Relaxed surfaces of Hg2Cd9 (P-6m2)

Miller indices refer to the conventional cell with roughly a = 3.0 Å, c = 30.4 Å. A slab's termination, or an adsorbate's site, needn't be the most stable one. Unless it was free, the lattice is the bulk crystal's, which may come from another functional.

A (0001) slab (9 Cd and 2 Hg atoms), relaxed in r2SCAN+rVV10:
11
Lattice="3.014 0 0 -1.507 2.6102 0 0 0 42.0786" pbc="T T F"
Hg 0 0 6.897
Cd 0 0 9.913
Cd 0 1.74 12.664
Cd 0 0 15.437
Cd 0 1.74 18.22
Cd 0 0 21.039
Cd 0 1.74 23.859
Cd 0 0 26.641
Cd 0 1.74 29.415
Cd 0 0 32.166
Hg 0 0 35.182

A (10-13) slab (45 Cd and 10 Hg atoms), relaxed in r2SCAN+rVV10 with the first 19 atoms held:
55
Lattice="3.014 0 0 1.507 31.7207 0 0 0 26.8953" pbc="T T F"
Hg 1.507 28.959 11.498
Cd 1.507 9.032 11.809
Cd 3.014 20.111 11.938
Cd 3.014 6.198 11.985
Cd 1.507 17.29 12.117
Hg 3.014 0.184 12.249
Cd 3.014 3.1 12.991
Cd 1.507 14.249 13.138
Cd 3.014 11.424 13.316
Cd 3.014 25.399 13.285
Cd 1.507 22.516 13.448
Hg 3.014 28.315 14.028
Cd 3.014 8.388 14.339
Cd 1.507 5.553 14.514
Cd 1.507 19.467 14.467
Cd 3.014 16.646 14.647
Hg 3.014 31.261 14.778
Cd 1.507 2.455 15.521
Cd 3.014 13.605 15.668
Hg 3.017 2.331 7.244
Cd 3.014 12.847 8.073
Cd 1.507 15.491 8.165
Cd 1.508 23.37 8.231
Cd 3.015 25.937 8.257
Hg 3.019 28.822 8.504
Cd 3.015 4.768 9.067
Cd 3.015 9.877 9.081
Hg 3.015 31.716 9.152
Cd 1.508 7.272 9.283
Cd 3.014 17.902 9.305
Cd 1.507 20.555 9.272
Cd 1.507 2.644 10.49
Cd 1.507 12.049 10.699
Cd 3.014 14.846 10.706
Cd 1.507 26.018 10.843
Cd 3.014 23.086 10.877
Cd 1.507 10.879 15.841
Cd 3.015 21.812 15.913
Cd 1.509 24.807 15.909
Hg 1.509 27.752 16.814
Cd 3.014 5.187 16.937
Cd 1.507 8.025 17.105
Cd 1.507 15.945 17.087
Cd 3.013 18.766 17.067
Hg 1.502 30.704 17.646
Cd 3.014 1.904 18.089
Cd 3.009 23.579 18.37
Cd 3.014 10.384 18.488
Cd 1.507 13.003 18.647
Cd 1.504 20.982 18.666
Hg 3.018 26.33 19.3
Cd 1.507 4.195 19.381
Cd 3.014 6.898 19.58
Cd 3.014 15.412 19.69
Cd 1.507 18.024 19.673

A (10-12) slab (36 Cd and 8 Hg atoms), relaxed in r2SCAN+rVV10 with the first 16 atoms held:
44
Lattice="3.014 0 0 0 31.1792 0 0 0 24.4188" pbc="T T F"
Cd 0 3.59 10.522
Cd 1.507 20.023 10.665
Cd 0 17.226 11.072
Cd 0 8.971 11.435
Cd 1.507 25.404 11.578
Cd 1.507 6.16 11.84
Cd 0 22.543 11.975
Hg 1.507 28.369 12.082
Cd 0 14.278 12.337
Hg 1.507 0.188 12.591
Cd 1.507 11.476 12.743
Cd 1.507 3.153 13.095
Cd 0 19.586 13.238
Cd 1.507 16.789 13.646
Cd 1.507 8.534 14.009
Cd 0 24.967 14.152
Cd 1.507 12.919 7.199
Cd 0 15.555 7.326
Hg 1.507 2.49 7.442
Cd 0 20.643 8.087
Cd 1.507 17.985 8.197
Cd 1.507 10.17 8.333
Cd 1.507 5.239 8.609
Cd 0 7.688 8.695
Cd 0 25.701 9.025
Cd 1.507 23.063 9.101
Hg 0 28.661 9.168
Hg 0 0.559 9.677
Cd 1.507 14.797 9.842
Cd 0 12.058 10.098
Cd 0 5.742 14.307
Cd 1.507 21.949 14.396
Hg 0 27.975 14.939
Cd 1.507 13.539 15.179
Cd 0 10.863 15.468
Hg 0 31.013 15.507
Cd 0 2.788 15.744
Cd 0 15.974 16.134
Cd 1.507 18.667 16.205
Cd 0 7.911 16.683
Cd 1.507 23.857 16.697
Cd 1.507 5.199 16.877
Cd 0 21.17 16.933
Hg 1.507 26.652 17.486

A (1 0 -1 11) slab (54 Cd and 12 Hg atoms), relaxed in r2SCAN+rVV10 with the first 26 atoms held:
66
Lattice="3.014 0 0 1.507 42.0627 0 0 0 25.6911" pbc="T T F"
Cd 3.014 32.9 10.667
Cd 1.507 16.548 10.871
Cd 1.507 9.044 11.005
Cd 1.507 1.542 11.142
Cd 3.014 36.1 11.275
Cd 3.014 19.154 12.115
Cd 3.014 11.603 12.205
Cd 3.014 4.105 12.345
Hg 1.507 23.135 12.261
Hg 3.014 27.138 12.429
Cd 1.507 38.67 12.485
Cd 1.507 31.118 12.575
Cd 3.014 14.766 12.779
Cd 3.014 7.262 12.913
Cd 1.507 41.823 13.049
Cd 1.507 34.319 13.183
Cd 1.507 17.373 14.023
Cd 1.507 9.821 14.112
Hg 3.014 21.353 14.168
Cd 1.507 2.323 14.252
Hg 1.507 25.356 14.336
Cd 3.014 36.888 14.392
Cd 3.014 29.337 14.482
Cd 1.507 12.985 14.686
Cd 1.507 5.48 14.82
Cd 3.014 40.041 14.957
Cd 1.52 12.751 7.263
Cd 1.505 5.347 7.472
Cd 3.01 39.936 7.53
Hg 1.484 27.695 7.793
Cd 3.029 15.122 8.306
Hg 3.027 31.008 8.297
Cd 3.013 7.745 8.49
Cd 3.004 17.982 8.531
Cd 3.01 0.274 8.627
Cd 3.023 10.735 8.878
Cd 1.511 34.795 8.855
Cd 3.014 3.307 9.069
Cd 1.505 37.936 9.253
Cd 1.502 20.21 9.709
Cd 3.011 22.717 9.652
Hg 3.018 25.594 9.824
Cd 1.512 13.339 10.344
Cd 1.505 5.886 10.517
Hg 1.493 29.093 10.489
Cd 3.011 40.471 10.632
Cd 3.013 32.515 14.974
Cd 3.016 7.911 15.927
Cd 3.018 15.546 15.876
Hg 1.529 19.377 16.157
Cd 3.015 0.565 16.341
Cd 1.508 35.213 16.485
Hg 1.418 22.804 16.585
Cd 1.5 27.862 16.598
Cd 3.013 3.609 16.797
Cd 3.015 11.4 16.888
Cd 1.504 38.19 16.934
Cd 2.989 25.38 17.086
Cd 1.504 30.767 17.096
Cd 1.507 13.856 17.898
Cd 1.506 6.002 17.995
Cd 3.013 33.181 18.022
Cd 3.013 40.616 18.027
Cd 1.509 9.154 18.229
Hg 3.069 17.383 18.312
Hg 1.573 20.723 18.881

A (1 0 -1 10) slab (54 Cd and 12 Hg atoms), relaxed in r2SCAN+rVV10 with the first 24 atoms held:
66
Lattice="3.014 0 0 0 40.3261 0 0 0 25.9003" pbc="T T F"
Cd 1.507 6.647 10.752
Cd 1.507 9.827 11.169
Cd 1.507 39.49 11.246
Cd 1.507 2.341 11.661
Hg 0 27.969 11.736
Cd 1.507 31.951 11.693
Cd 0 19.979 11.8
Hg 1.507 23.962 11.757
Cd 1.507 35.177 12.149
Cd 0 12.44 12.247
Cd 0 4.958 12.741
Cd 0 15.627 12.67
Cd 0 8.138 13.159
Cd 0 37.801 13.236
Cd 0 0.651 13.65
Hg 0 22.272 13.747
Hg 1.507 26.279 13.725
Cd 0 30.262 13.683
Cd 1.507 18.29 13.79
Cd 0 33.487 14.139
Cd 1.507 10.751 14.236
Cd 1.507 3.268 14.731
Cd 1.507 13.938 14.66
Cd 1.507 6.448 15.149
Hg 1.507 28.271 7.066
Cd 1.507 13.326 7.352
Hg 0 31.622 7.36
Cd 1.507 2.798 7.522
Cd 1.507 5.914 7.625
Cd 1.507 35.479 7.958
Cd 1.507 38.51 7.964
Cd 0 15.766 8.173
Cd 0 18.634 8.231
Cd 0 8.352 8.635
Cd 0 0.618 8.941
Cd 0 11.347 8.964
Cd 0 23.412 9.17
Hg 0 26.286 9.216
Cd 1.507 20.906 9.329
Hg 1.507 29.851 9.665
Cd 0 33.577 9.71
Cd 0 4.15 9.764
Cd 0 36.973 10.234
Cd 1.507 14.128 10.342
Cd 1.507 17.329 10.634
Cd 1.507 36.126 15.311
Cd 1.507 28.507 15.511
Cd 1.507 39.31 15.562
Cd 0 16.561 15.723
Hg 1.507 20.396 15.839
Hg 0 24.259 15.953
Cd 0 8.949 16.14
Cd 1.507 32.607 16.613
Cd 0 1.815 16.933
Cd 0 12.449 16.924
Cd 0 4.772 17.289
Cd 0 26.752 17.448
Cd 0 30.219 17.373
Cd 0 34.877 17.738
Cd 1.507 14.951 17.803
Cd 0 37.739 17.784
Hg 0 18.524 18.041
Hg 1.507 22.35 18.163
Cd 1.507 7.203 18.292
Cd 1.507 10.304 18.393
Cd 1.507 40.182 18.536

A (10-14) slab (45 Cd and 10 Hg atoms), relaxed in r2SCAN+rVV10 with the first 18 atoms held:
55
Lattice="3.014 0 0 0 32.4638 0 0 0 26.2914" pbc="T T F"
Cd 1.507 1.769 11.161
Cd 0 15.985 11.395
Cd 1.507 18.811 11.436
Hg 0 27.666 11.687
Cd 1.507 10.043 12.133
Cd 0 12.874 12.176
Hg 0 30.545 12.665
Cd 0 4.097 12.87
Cd 1.507 6.937 12.916
Cd 0 21.091 13.129
Cd 1.507 23.979 13.191
Cd 0 0.93 13.632
Cd 1.507 15.145 13.866
Cd 0 17.972 13.907
Hg 1.507 26.827 14.158
Cd 0 9.203 14.605
Cd 1.507 12.035 14.647
Hg 1.507 29.706 15.136
Cd 1.507 11.977 7.021
Cd 0 14.614 7.318
Hg 0 0.506 7.618
Cd 0 6.224 7.75
Cd 1.507 8.89 7.716
Cd 0 22.948 8.119
Cd 1.507 25.615 8.348
Cd 1.507 16.941 8.618
Cd 0 3.137 8.878
Cd 0 19.613 8.859
Hg 1.507 28.507 8.899
Cd 0 10.969 9.551
Cd 1.507 13.746 9.802
Hg 1.507 31.368 9.963
Cd 1.507 5.255 10.367
Cd 0 7.953 10.419
Cd 1.507 21.864 10.547
Cd 0 24.783 10.824
Cd 1.507 3.87 15.346
Cd 1.507 20.148 15.551
Cd 0 6.457 15.653
Cd 0 22.986 15.73
Cd 0 14.281 16.244
Cd 1.507 1.038 16.291
Cd 1.507 17.057 16.463
Hg 0 25.727 16.768
Cd 0 31.212 17.331
Cd 1.507 8.627 17.355
Cd 0 11.209 17.471
Cd 0 3.176 17.928
Hg 0 28.392 18.056
Cd 0 19.113 18.246
Cd 1.507 21.733 18.168
Cd 1.507 5.757 18.326
Cd 1.507 13.507 18.763
Cd 0 16.113 19.038
Hg 1.507 24.418 19.336

A (10-14) slab (72 Cd and 16 Hg atoms), relaxed in r2SCAN+rVV10 with the first 19 atoms held:
88
Lattice="3.014 0 0 0 32.4638 0 0 0 33.7059" pbc="T T F"
Hg 1.507 29.706 15.136
Cd 1.507 3.258 15.342
Cd 0 6.097 15.387
Cd 1.507 20.252 15.601
Cd 0 23.139 15.662
Cd 1.507 0.09 16.104
Cd 0 14.306 16.338
Cd 1.507 17.132 16.379
Hg 0 25.988 16.63
Cd 1.507 8.364 17.076
Cd 0 11.195 17.119
Hg 0 28.866 17.608
Cd 0 2.418 17.813
Cd 1.507 5.258 17.859
Cd 0 19.412 18.072
Cd 1.507 22.3 18.134
Cd 0 31.715 18.575
Cd 1.507 13.467 18.809
Cd 0 16.293 18.85
Cd 0 9.353 7.528
Cd 1.507 6.783 7.557
Cd 1.507 11.902 7.577
Hg 0 1.169 7.699
Cd 0 4.205 7.786
Cd 0 14.405 7.999
Cd 0 22.419 7.964
Cd 1.507 25.015 8.207
Hg 1.507 27.915 8.245
Cd 1.507 16.905 8.596
Cd 0 19.503 8.773
Hg 1.507 30.848 8.79
Cd 1.507 10.077 10.18
Cd 0 7.514 10.336
Cd 1.507 4.904 10.43
Cd 0 2.32 10.477
Cd 1.507 13.386 10.498
Cd 1.507 21.599 10.569
Cd 0 24.314 10.762
Hg 0 27.267 11.052
Cd 0 15.904 11.278
Cd 1.507 32.395 11.306
Cd 1.507 18.612 11.422
Cd 0 11.513 12.27
Hg 0 29.959 12.281
Cd 1.507 7.131 12.93
Cd 0 4.213 12.953
Cd 0 21.025 13.109
Cd 1.507 24.013 13.285
Cd 0 1.028 13.684
Cd 1.507 15.041 13.758
Cd 0 17.891 13.927
Hg 1.507 26.925 13.953
Cd 0 9.252 14.492
Cd 1.507 12.081 14.701
Hg 1.507 25.167 19.287
Cd 0 7.582 19.57
Cd 1.507 10.31 19.68
Cd 1.507 1.607 20.171
Hg 1.507 28.196 20.265
Cd 0 4.518 20.402
Cd 1.507 18.521 20.536
Cd 0 21.274 20.643
Cd 0 12.545 21.208
Cd 1.507 31.043 21.205
Cd 1.507 15.336 21.31
Hg 0 23.893 21.832
Cd 1.507 6.893 22.104
Cd 0 9.507 22.424
Hg 0 26.704 22.559
Cd 0 1.348 22.665
Cd 0 17.482 22.945
Cd 1.507 3.997 23.012
Cd 1.507 20.313 23.2
Cd 1.507 11.81 23.715
Cd 0 14.487 23.854
Cd 0 31.001 23.872
Cd 1.507 28.561 24.443
Hg 1.507 22.992 24.51
Cd 0 6.123 24.76
Cd 1.507 0.723 25.303
Cd 1.507 8.616 25.375
Hg 1.507 25.811 25.539
Cd 0 3.258 25.646
Cd 0 19.029 25.596
Cd 1.507 16.468 25.692
Cd 0 11.016 26.29
Cd 1.507 13.588 26.505
Hg 0 21.608 26.978
